Relaxed structures from a DFT study of CCC adsorbed on Si-terminated NbSi2(10-12)

They can include metastable forms and reference structures, such as a clean host or a free molecule. Learned potentials proposed many of the starting structures, and made any amorphous part.

A slab (C3Nb27Si60), relaxed in rev-vdW-DF2 with the first 45 atoms held:
90
Lattice="14.3393 0 0 -4.658 10.7008 0 0 0 22.5" pbc="T T F"
Si 10.837 1.617 6
Si 6.56 2.243 6.037
Si -0.275 5.184 6
Si 9.787 5.81 6.037
Si 2.952 8.751 6
Si -1.325 9.377 6.037
Si 13.782 0.504 6.487
Si 2.67 4.071 6.487
Si 5.897 7.638 6.487
Nb 8.364 0.541 6.881
Si 4.105 1.081 6.863
Nb 11.592 4.108 6.881
Si 7.332 4.648 6.863
Nb 0.479 7.674 6.881
Si 10.559 8.215 6.863
Nb 0.284 2.986 7.313
Nb 3.511 6.553 7.313
Nb 6.738 10.12 7.313
Nb 1.702 0.082 7.744
Nb 4.929 3.648 7.744
Nb 8.156 7.215 7.744
Si 9.119 3.031 7.763
Si -1.993 6.598 7.763
Si 1.234 10.165 7.763
Si 12.238 1.901 8.138
Si 1.126 5.468 8.138
Si 4.353 9.035 8.138
Si 6.803 2.023 8.588
Si 2.526 2.649 8.626
Si 10.03 5.59 8.588
Si 5.753 6.216 8.626
Si -1.082 9.157 8.588
Si 8.981 9.783 8.626
Si 9.748 0.911 9.076
Si -1.364 4.478 9.076
Si 1.863 8.045 9.076
Nb 4.331 0.947 9.47
Si 0.071 1.487 9.451
Nb 7.558 4.514 9.47
Si 3.298 5.054 9.451
Nb 10.785 8.081 9.47
Si 6.525 8.621 9.451
Nb 10.589 3.393 9.901
Nb -0.523 6.96 9.901
Nb 2.704 10.526 9.901
Nb 12.005 0.501 10.309
Si 5.106 3.428 10.339
Nb 0.893 4.063 10.344
Si 8.315 6.987 10.322
Nb 4.122 7.625 10.325
Si -2.806 10.55 10.318
Si 8.218 2.294 10.711
Si 11.451 5.865 10.714
Si 0.334 9.431 10.707
Si 2.757 2.403 11.137
Si 12.836 3.049 11.161
Si 5.998 6.025 11.191
Si 1.714 6.625 11.222
Si 9.184 9.57 11.242
Si 4.941 10.191 11.161
Si 5.671 1.335 11.726
Si 8.905 4.891 11.726
Si -2.174 8.432 11.713
Nb 3.517 4.912 11.99
Nb 6.776 8.533 12.039
Nb 0.313 1.379 12.067
Si -0.712 5.48 12.149
Si 10.456 1.943 12.217
Si 2.52 9.063 12.207
Nb 3.348 0.166 12.403
Nb 9.814 7.334 12.407
Nb 6.528 3.831 12.498
Si 12.294 0.364 12.935
Nb 7.941 0.931 12.881
Nb 11.17 4.468 12.871
Nb 0.097 8.007 12.863
Si 1.213 3.88 13.045
Si 4.476 7.775 12.995
Si 7.446 6.255 13.211
Si -3.699 9.741 13.201
Si 3.352 2.486 13.494
Si 13.038 2.883 13.578
Si 8.902 3.315 13.632
Si -2.182 6.854 13.624
Si 5.313 10.212 13.588
Si 1.036 10.43 13.634
C 4.666 3.811 13.805
Si 1.792 6.199 13.75
C 3.776 6.272 13.896
C 4.466 5.102 14.042

A slab (C3Nb27Si60), relaxed in rev-vdW-DF2 with the first 45 atoms held:
90
Lattice="14.3393 0 0 -4.658 10.7008 0 0 0 22.5" pbc="T T F"
Si 10.837 1.617 6
Si 6.56 2.243 6.037
Si -0.275 5.184 6
Si 9.787 5.81 6.037
Si 2.952 8.751 6
Si -1.325 9.377 6.037
Si 13.782 0.504 6.487
Si 2.67 4.071 6.487
Si 5.897 7.638 6.487
Nb 8.364 0.541 6.881
Si 4.105 1.081 6.863
Nb 11.592 4.108 6.881
Si 7.332 4.648 6.863
Nb 0.479 7.674 6.881
Si 10.559 8.215 6.863
Nb 0.284 2.986 7.313
Nb 3.511 6.553 7.313
Nb 6.738 10.12 7.313
Nb 1.702 0.082 7.744
Nb 4.929 3.648 7.744
Nb 8.156 7.215 7.744
Si 9.119 3.031 7.763
Si -1.993 6.598 7.763
Si 1.234 10.165 7.763
Si 12.238 1.901 8.138
Si 1.126 5.468 8.138
Si 4.353 9.035 8.138
Si 6.803 2.023 8.588
Si 2.526 2.649 8.626
Si 10.03 5.59 8.588
Si 5.753 6.216 8.626
Si -1.082 9.157 8.588
Si 8.981 9.783 8.626
Si 9.748 0.911 9.076
Si -1.364 4.478 9.076
Si 1.863 8.045 9.076
Nb 4.331 0.947 9.47
Si 0.071 1.487 9.451
Nb 7.558 4.514 9.47
Si 3.298 5.054 9.451
Nb 10.785 8.081 9.47
Si 6.525 8.621 9.451
Nb 10.589 3.393 9.901
Nb -0.523 6.96 9.901
Nb 2.704 10.526 9.901
Nb 12.009 0.491 10.3
Si 5.08 3.423 10.318
Nb 0.892 4.061 10.301
Si 8.32 6.993 10.339
Nb 4.124 7.622 10.335
Si -2.784 10.564 10.325
Si 8.227 2.301 10.704
Si 11.465 5.852 10.685
Si 0.342 9.435 10.711
Si 2.722 2.426 11.242
Si 12.827 3.055 11.159
Si 6.005 5.99 11.176
Si 1.732 6.635 11.18
Si 9.222 9.583 11.245
Si 4.959 10.191 11.181
Si 5.709 1.319 11.706
Si 8.912 4.89 11.7
Si -2.198 8.46 11.747
Nb 0.301 1.401 12.038
Nb 3.529 4.933 12.048
Nb 6.787 8.489 12.068
Si 10.447 1.902 12.222
Si -0.632 5.456 12.179
Si 2.577 9.042 12.2
Nb 3.378 0.2 12.406
Nb 6.572 3.739 12.403
Nb 9.815 7.346 12.453
Si 12.248 0.286 12.918
Nb 7.975 0.891 12.854
Si 1.152 3.832 12.936
Nb 11.184 4.479 12.854
Nb 0.082 8.028 12.877
Si 4.472 7.322 13
Si 4.168 2.604 13.211
Si -3.589 9.932 13.304
Si 6.642 6.066 13.53
Si 12.912 2.725 13.573
Si 8.925 3.305 13.611
Si 1.777 6.239 13.58
Si -2.117 6.783 13.623
Si 4.906 9.725 13.593
Si 1.049 10.427 13.6
C 7.907 7.369 13.759
C 8.861 8.086 14.367
C 10.015 8.687 14.395

A slab (C3Nb27Si60), relaxed in rev-vdW-DF2 with the first 45 atoms held:
90
Lattice="14.3393 0 0 -4.658 10.7008 0 0 0 22.5" pbc="T T F"
Si 10.837 1.617 6
Si 6.56 2.243 6.037
Si -0.275 5.184 6
Si 9.787 5.81 6.037
Si 2.952 8.751 6
Si -1.325 9.377 6.037
Si 13.782 0.504 6.487
Si 2.67 4.071 6.487
Si 5.897 7.638 6.487
Nb 8.364 0.541 6.881
Si 4.105 1.081 6.863
Nb 11.592 4.108 6.881
Si 7.332 4.648 6.863
Nb 0.479 7.674 6.881
Si 10.559 8.215 6.863
Nb 0.284 2.986 7.313
Nb 3.511 6.553 7.313
Nb 6.738 10.12 7.313
Nb 1.702 0.082 7.744
Nb 4.929 3.648 7.744
Nb 8.156 7.215 7.744
Si 9.119 3.031 7.763
Si -1.993 6.598 7.763
Si 1.234 10.165 7.763
Si 12.238 1.901 8.138
Si 1.126 5.468 8.138
Si 4.353 9.035 8.138
Si 6.803 2.023 8.588
Si 2.526 2.649 8.626
Si 10.03 5.59 8.588
Si 5.753 6.216 8.626
Si -1.082 9.157 8.588
Si 8.981 9.783 8.626
Si 9.748 0.911 9.076
Si -1.364 4.478 9.076
Si 1.863 8.045 9.076
Nb 4.331 0.947 9.47
Si 0.071 1.487 9.451
Nb 7.558 4.514 9.47
Si 3.298 5.054 9.451
Nb 10.785 8.081 9.47
Si 6.525 8.621 9.451
Nb 10.589 3.393 9.901
Nb -0.523 6.96 9.901
Nb 2.704 10.526 9.901
Nb 12.012 0.493 10.309
Si 5.082 3.427 10.324
Nb 0.89 4.07 10.306
Si 8.293 6.991 10.3
Nb 4.123 7.625 10.35
Si -2.786 10.567 10.32
Si 8.228 2.299 10.706
Si 11.479 5.839 10.672
Si 0.344 9.431 10.723
Si 2.716 2.435 11.25
Si 12.829 3.059 11.166
Si 6.01 5.994 11.179
Si 1.724 6.638 11.195
Si 9.224 9.598 11.249
Si 4.965 10.191 11.187
Si 5.711 1.327 11.708
Si 8.926 4.866 11.671
Si -2.167 8.449 11.7
Nb 0.298 1.395 12.053
Nb 3.53 4.944 12.052
Nb 6.819 8.499 12.077
Si 10.451 1.911 12.234
Si -0.657 5.487 12.211
Si 2.561 9.046 12.196
Nb 9.834 7.307 12.324
Nb 3.371 0.204 12.396
Nb 6.583 3.752 12.411
Si 12.256 0.299 12.934
Nb 7.976 0.892 12.853
Si 1.147 3.841 12.925
Nb 11.185 4.518 12.86
Nb 0.064 8.033 12.909
Si 4.502 7.319 13.032
Si 4.173 2.614 13.212
Si -3.575 9.891 13.282
Si 6.671 6.106 13.529
Si 12.904 2.754 13.585
Si 8.945 3.308 13.625
Si 1.763 6.242 13.594
Si 4.888 9.71 13.596
Si 1.046 10.431 13.606
Si -2.341 7.005 13.784
C 8.037 7.35 13.781
C 9.098 7.903 14.346
C 10.366 8.363 14.305

A slab (C3Nb27Si60), relaxed in rev-vdW-DF2 with the first 45 atoms held:
90
Lattice="14.3393 0 0 -4.658 10.7008 0 0 0 22.5" pbc="T T F"
Si 10.837 1.617 6
Si 6.56 2.243 6.037
Si -0.275 5.184 6
Si 9.787 5.81 6.037
Si 2.952 8.751 6
Si -1.325 9.377 6.037
Si 13.782 0.504 6.487
Si 2.67 4.071 6.487
Si 5.897 7.638 6.487
Nb 8.364 0.541 6.881
Si 4.105 1.081 6.863
Nb 11.592 4.108 6.881
Si 7.332 4.648 6.863
Nb 0.479 7.674 6.881
Si 10.559 8.215 6.863
Nb 0.284 2.986 7.313
Nb 3.511 6.553 7.313
Nb 6.738 10.12 7.313
Nb 1.702 0.082 7.744
Nb 4.929 3.648 7.744
Nb 8.156 7.215 7.744
Si 9.119 3.031 7.763
Si -1.993 6.598 7.763
Si 1.234 10.165 7.763
Si 12.238 1.901 8.138
Si 1.126 5.468 8.138
Si 4.353 9.035 8.138
Si 6.803 2.023 8.588
Si 2.526 2.649 8.626
Si 10.03 5.59 8.588
Si 5.753 6.216 8.626
Si -1.082 9.157 8.588
Si 8.981 9.783 8.626
Si 9.748 0.911 9.076
Si -1.364 4.478 9.076
Si 1.863 8.045 9.076
Nb 4.331 0.947 9.47
Si 0.071 1.487 9.451
Nb 7.558 4.514 9.47
Si 3.298 5.054 9.451
Nb 10.785 8.081 9.47
Si 6.525 8.621 9.451
Nb 10.589 3.393 9.901
Nb -0.523 6.96 9.901
Nb 2.704 10.526 9.901
Nb 12.004 0.498 10.309
Si 5.076 3.435 10.311
Si 8.321 7.01 10.316
Nb 4.117 7.636 10.319
Si -2.808 10.558 10.313
Nb 0.901 4.048 10.35
Si 8.245 2.275 10.694
Si 11.462 5.865 10.718
Si 0.343 9.427 10.703
Si 2.788 2.419 11.158
Si 12.832 3.061 11.185
Si 5.964 6.049 11.2
Si 1.751 6.607 11.2
Si 9.176 9.576 11.248
Si 4.942 10.21 11.19
Si 5.72 1.269 11.615
Si 8.98 4.899 11.678
Si -2.178 8.453 11.707
Nb 0.303 1.376 12.047
Nb 6.764 8.549 12.033
Nb 3.612 4.881 12.143
Si 10.406 1.925 12.241
Si -0.667 5.486 12.186
Si 2.598 9.027 12.238
Nb 6.621 3.81 12.345
Nb 3.338 0.169 12.386
Nb 9.813 7.348 12.399
Nb 0.093 7.995 12.846
Si 12.234 0.296 12.943
Nb 7.903 0.944 12.905
Nb 11.204 4.478 12.904
Si 1.229 3.757 13.033
Si 4.412 7.349 12.965
Si 7.457 6.284 13.137
Si -3.709 9.755 13.207
Si 3.32 2.482 13.504
Si 12.898 2.687 13.59
Si 1.632 6.111 13.612
Si -2.189 6.874 13.608
Si 4.909 9.751 13.59
Si 1.002 10.384 13.567
Si 8.955 3.401 13.779
C 4.882 3.565 13.779
C 7.299 2.727 14.245
C 6.018 3.161 14.351

A slab (C3Nb27Si60), relaxed in rev-vdW-DF2 with the first 45 atoms held:
90
Lattice="14.3393 0 0 -4.658 10.7008 0 0 0 22.5" pbc="T T F"
Si 10.837 1.617 6
Si 6.56 2.243 6.037
Si -0.275 5.184 6
Si 9.787 5.81 6.037
Si 2.952 8.751 6
Si -1.325 9.377 6.037
Si 13.782 0.504 6.487
Si 2.67 4.071 6.487
Si 5.897 7.638 6.487
Nb 8.364 0.541 6.881
Si 4.105 1.081 6.863
Nb 11.592 4.108 6.881
Si 7.332 4.648 6.863
Nb 0.479 7.674 6.881
Si 10.559 8.215 6.863
Nb 0.284 2.986 7.313
Nb 3.511 6.553 7.313
Nb 6.738 10.12 7.313
Nb 1.702 0.082 7.744
Nb 4.929 3.648 7.744
Nb 8.156 7.215 7.744
Si 9.119 3.031 7.763
Si -1.993 6.598 7.763
Si 1.234 10.165 7.763
Si 12.238 1.901 8.138
Si 1.126 5.468 8.138
Si 4.353 9.035 8.138
Si 6.803 2.023 8.588
Si 2.526 2.649 8.626
Si 10.03 5.59 8.588
Si 5.753 6.216 8.626
Si -1.082 9.157 8.588
Si 8.981 9.783 8.626
Si 9.748 0.911 9.076
Si -1.364 4.478 9.076
Si 1.863 8.045 9.076
Nb 4.331 0.947 9.47
Si 0.071 1.487 9.451
Nb 7.558 4.514 9.47
Si 3.298 5.054 9.451
Nb 10.785 8.081 9.47
Si 6.525 8.621 9.451
Nb 10.589 3.393 9.901
Nb -0.523 6.96 9.901
Nb 2.704 10.526 9.901
Nb 12.01 0.49 10.316
Si 5.081 3.428 10.317
Nb 0.894 4.066 10.314
Si 8.316 6.989 10.336
Nb 4.12 7.628 10.326
Si -2.798 10.558 10.328
Si 8.219 2.296 10.701
Si 11.466 5.851 10.701
Si 0.335 9.432 10.708
Si 12.835 3.074 11.171
Si 1.717 6.639 11.176
Si 9.21 9.569 11.193
Si 4.945 10.187 11.203
Si 2.707 2.42 11.252
Si 5.965 6.003 11.271
Si 8.966 4.852 11.643
Si 5.709 1.312 11.716
Si -2.183 8.435 11.705
Nb 3.522 4.943 12.028
Nb 6.783 8.517 12.004
Nb 0.278 1.377 12.06
Si 10.449 1.965 12.173
Si -0.67 5.476 12.21
Si 2.563 9.05 12.236
Nb 3.363 0.199 12.411
Nb 6.582 3.733 12.407
Nb 9.723 7.361 12.529
Nb 7.987 0.899 12.851
Si 1.153 3.819 12.947
Nb 11.175 4.484 12.876
Nb 0.062 8.021 12.864
Si 12.168 0.365 12.956
Si 4.14 7.335 13.029
Si 4.181 2.634 13.196
Si -3.64 9.821 13.161
Si 7.435 5.934 13.395
Si 12.865 2.719 13.584
Si 8.905 3.305 13.63
Si 1.717 6.19 13.585
Si -2.2 6.881 13.616
Si 1.045 10.435 13.622
Si 5.264 10.103 13.736
C 8.1 7.797 13.798
C 5.521 8.229 13.955
C 6.776 7.614 14.135
